Relaxed structures: P21/c TaON(100) on Fd-3m Ca2Ta2O7(100)

2 cells of TaON(100) on 1 of Ca2Ta2O7(100), with [011] along [011]; the film is strained by +3.5% and +0.6% in the plane and −1.2% along its normal. The learned potential PET-MAD placed the film on the substrate, for up to three pairs of terminations. DFT then relaxed up to 6 Å on each side of the interface, with the rest of the substrate held and the rest of the film rigid, and the same atoms of each slab alone.

The interface (14 Ca, 32 N, 81 O and 46 Ta atoms), relaxed in r2SCAN+rVV10:
173
Lattice="7.3624 0 0 0 7.3624 0 0 0 53.76" pbc="T T F"
O 6.198 1.762 7.127
Ca 4.042 1.666 8.448
Ta 7.317 1.799 8.539
O 0.443 3.461 9.013
O 1.456 0.627 9.073
O 6.111 5.891 9.626
O 3.702 3.273 9.681
O 5.98 1.492 9.798
O 3.764 0.005 10.171
Ca 5.628 3.789 10.713
Ta 5.646 7.126 10.812
Ta 1.981 0.118 10.901
Ca 1.924 3.752 10.868
O 0.133 7.338 11.548
O 2.256 1.55 12.027
O 2.337 5.907 11.956
O 0.037 3.694 12.153
O 5.164 5.869 12.199
O 5.15 1.343 12.252
O 3.668 3.697 12.77
Ca 7.352 1.842 13.412
Ta 3.79 1.857 13.412
Ta 3.693 5.524 13.464
Ca 7.355 5.497 13.463
O 3.681 0 14.143
O 0 0 14.738
O 2.261 2.261 14.738
O 5.101 2.261 14.738
O 2.261 5.101 14.738
O 5.101 5.101 14.738
O 0 3.681 15.332
Ca 1.841 0 16.039
Ca 5.522 0 16.039
Ta 1.841 3.681 16.039
Ta 5.522 3.681 16.039
O 3.681 3.681 16.746
O 3.681 0 17.341
O 1.42 2.261 17.341
O 5.943 2.261 17.341
O 1.42 5.101 17.341
O 5.943 5.101 17.341
O 0 0 17.936
Ta 0 1.841 18.642
Ca 3.681 1.841 18.642
Ta 0 5.522 18.642
Ca 3.681 5.522 18.642
O 0 3.681 19.349
O 1.42 1.42 19.944
O 5.943 1.42 19.944
O 3.681 3.681 19.944
O 1.42 5.943 19.944
O 5.943 5.943 19.944
O 3.681 0 20.538
Ca 1.844 3.707 21.23
Ca 5.527 3.73 21.216
Ta 5.522 7.351 21.223
Ta 1.845 7.25 21.278
O 7.353 0.017 21.884
O 0.001 3.697 22.469
O 2.297 5.944 22.543
O 5.131 5.933 22.5
O 2.157 1.478 22.598
O 5.138 1.42 22.66
O 3.698 3.649 23.172
Ta 3.577 1.785 23.735
Ca 7.298 1.796 23.66
Ca 7.343 5.456 23.88
Ta 3.959 5.463 24.001
O 3.712 0.011 24.522
O 0.416 0.035 24.798
O 5.333 5.003 25.019
O 2.444 5.106 25.313
O 3.028 2.345 25.513
O 0.375 3.166 25.543
Ca 1.868 7.312 26.176
Ta 1.845 3.666 26.392
O 0.94 5.049 27.528
O 0.277 0.251 27.949
O 1.878 2.226 27.962
O 3.723 3.888 27.97
O 5.532 5.898 27.986
Ta 7.197 5.83 28.887
Ta 0.261 1.688 29.198
Ta 3.519 2.245 29.193
Ta 4.023 5.406 29.196
N 3.801 0.192 29.706
N 5.644 2.007 29.704
N 0.117 3.855 29.81
N 2.074 5.661 29.868
N 0.013 0.101 30.421
N 1.933 1.885 30.427
N 5.602 5.547 30.45
N 3.73 3.752 30.47
Ta 5.433 0.291 31.066
Ta 5.82 3.625 31.097
Ta 1.714 4.021 31.101
Ta 2.122 7.279 31.09
O 5.019 1.922 32.173
O 0.073 3.195 32.213
O 1.301 5.628 32.214
O 3.754 6.87 32.177
O 1.285 0.712 32.819
O 2.529 3.16 32.82
O 4.984 4.388 32.834
O 6.199 6.839 32.816
Ta 0.842 2.345 33.925
Ta 4.158 2.716 33.925
Ta 4.523 6.026 33.925
Ta 0.477 6.397 33.925
N 4.381 0.782 34.648
N 6.28 2.564 34.649
N 0.7 4.463 34.648
N 2.599 6.245 34.649
N 0.576 0.663 35.187
N 2.474 2.445 35.188
N 4.257 4.344 35.187
N 6.155 6.126 35.188
Ta 2.695 0.511 35.912
Ta 6.011 0.883 35.914
Ta 6.376 4.192 35.912
Ta 2.33 4.564 35.914
O 4.337 0.096 37.03
O 5.597 2.52 37.031
O 0.655 3.777 37.03
O 1.916 6.201 37.031
O 6.784 0.039 37.638
O 1.845 1.287 37.636
O 3.103 3.72 37.638
O 5.526 4.969 37.636
Ta 1.427 2.931 38.754
Ta 4.744 3.301 38.755
Ta 5.109 6.612 38.754
Ta 1.062 6.982 38.755
N 4.967 1.368 39.477
N 6.866 3.149 39.478
N 1.286 5.049 39.477
N 3.184 6.831 39.478
N 1.162 1.248 40.016
N 3.059 3.03 40.017
N 4.843 4.93 40.016
N 6.74 6.712 40.017
Ta 3.281 1.097 40.741
Ta 6.597 1.468 40.743
Ta 6.962 4.778 40.741
Ta 2.915 5.149 40.743
O 4.925 0.648 41.828
O 6.147 3.109 41.829
O 1.244 4.329 41.828
O 2.465 6.79 41.829
O 0 0.608 42.486
O 2.422 1.864 42.485
O 3.681 4.289 42.486
O 6.103 5.545 42.485
Ta 1.608 0.217 43.593
Ta 2.03 3.475 43.592
Ta 5.289 3.898 43.593
Ta 5.711 7.157 43.592
N 3.743 0.021 44.187
N 5.516 1.929 44.187
N 0.061 3.702 44.187
N 1.835 5.61 44.187
N 1.737 1.807 44.93
N 3.619 3.605 44.93
N 5.418 5.488 44.93
N 7.301 7.287 44.93
Ta 3.941 1.588 45.505
Ta 7.081 2.129 45.508
Ta 0.26 5.269 45.505
Ta 3.4 5.81 45.508
O 5.479 1.657 46.637
O 7.155 3.665 46.64
O 1.798 5.338 46.637
O 3.474 7.346 46.64

The strained slab of P21/c TaON(100) alone (32 N, 32 O and 32 Ta atoms), relaxed in r2SCAN+rVV10:
96
Lattice="7.3624 0 0 0 7.3624 0 0 0 32" pbc="T T F"
O 0.301 0.112 6.706
O 1.933 2.161 6.706
O 3.982 3.793 6.706
O 5.614 5.842 6.706
Ta 0.326 1.637 7.828
Ta 3.459 2.186 7.828
Ta 4.007 5.319 7.828
Ta 7.14 5.867 7.828
N 3.793 0.197 8.413
N 5.699 1.971 8.412
N 0.112 3.878 8.413
N 2.018 5.652 8.412
N 0.013 0.086 9.156
N 1.906 1.873 9.156
N 3.695 3.767 9.156
N 5.588 5.555 9.156
Ta 5.41 0.314 9.753
Ta 5.816 3.588 9.752
Ta 1.729 3.995 9.753
Ta 2.135 7.27 9.752
O 5.001 1.923 10.854
O 0.063 3.179 10.854
O 1.32 5.605 10.854
O 3.744 6.86 10.854
O 1.294 0.692 11.499
O 2.515 3.154 11.499
O 4.975 4.373 11.499
O 6.196 6.835 11.499
Ta 0.837 2.331 12.592
Ta 4.153 2.701 12.593
Ta 4.518 6.012 12.592
Ta 0.472 6.382 12.593
N 4.377 0.768 13.316
N 6.275 2.549 13.316
N 0.695 4.449 13.316
N 2.594 6.231 13.316
N 0.571 0.648 13.855
N 2.469 2.43 13.855
N 4.253 4.33 13.855
N 6.15 6.112 13.855
Ta 2.69 0.497 14.579
Ta 6.006 0.868 14.581
Ta 6.371 4.178 14.579
Ta 2.325 4.55 14.581
O 4.332 0.081 15.697
O 5.592 2.506 15.699
O 0.651 3.762 15.697
O 1.911 6.187 15.699
O 6.779 0.024 16.305
O 1.84 1.273 16.303
O 3.098 3.706 16.305
O 5.521 4.954 16.303
Ta 1.423 2.917 17.421
Ta 4.739 3.287 17.422
Ta 5.104 6.598 17.421
Ta 1.057 6.968 17.422
N 4.962 1.353 18.145
N 6.861 3.135 18.145
N 1.281 5.035 18.145
N 3.179 6.816 18.145
N 1.157 1.234 18.684
N 3.054 3.016 18.684
N 4.838 4.915 18.684
N 6.736 6.697 18.684
Ta 3.276 1.082 19.408
Ta 6.592 1.454 19.41
Ta 6.957 4.763 19.408
Ta 2.91 5.135 19.41
O 4.92 0.634 20.495
O 6.142 3.095 20.497
O 1.239 4.315 20.495
O 2.461 6.776 20.497
O 7.357 0.594 21.154
O 2.417 1.85 21.153
O 3.676 4.275 21.154
O 6.099 5.531 21.153
Ta 1.603 0.202 22.261
Ta 2.025 3.461 22.26
Ta 5.284 3.884 22.261
Ta 5.706 7.142 22.26
N 3.738 0.006 22.855
N 5.511 1.915 22.855
N 0.057 3.688 22.855
N 1.83 5.596 22.855
N 1.732 1.793 23.598
N 3.615 3.591 23.598
N 5.413 5.474 23.598
N 7.296 7.272 23.598
Ta 3.936 1.573 24.173
Ta 7.076 2.114 24.176
Ta 0.255 5.254 24.173
Ta 3.395 5.795 24.176
O 5.475 1.642 25.304
O 7.15 3.651 25.307
O 1.793 5.323 25.304
O 3.469 7.332 25.307
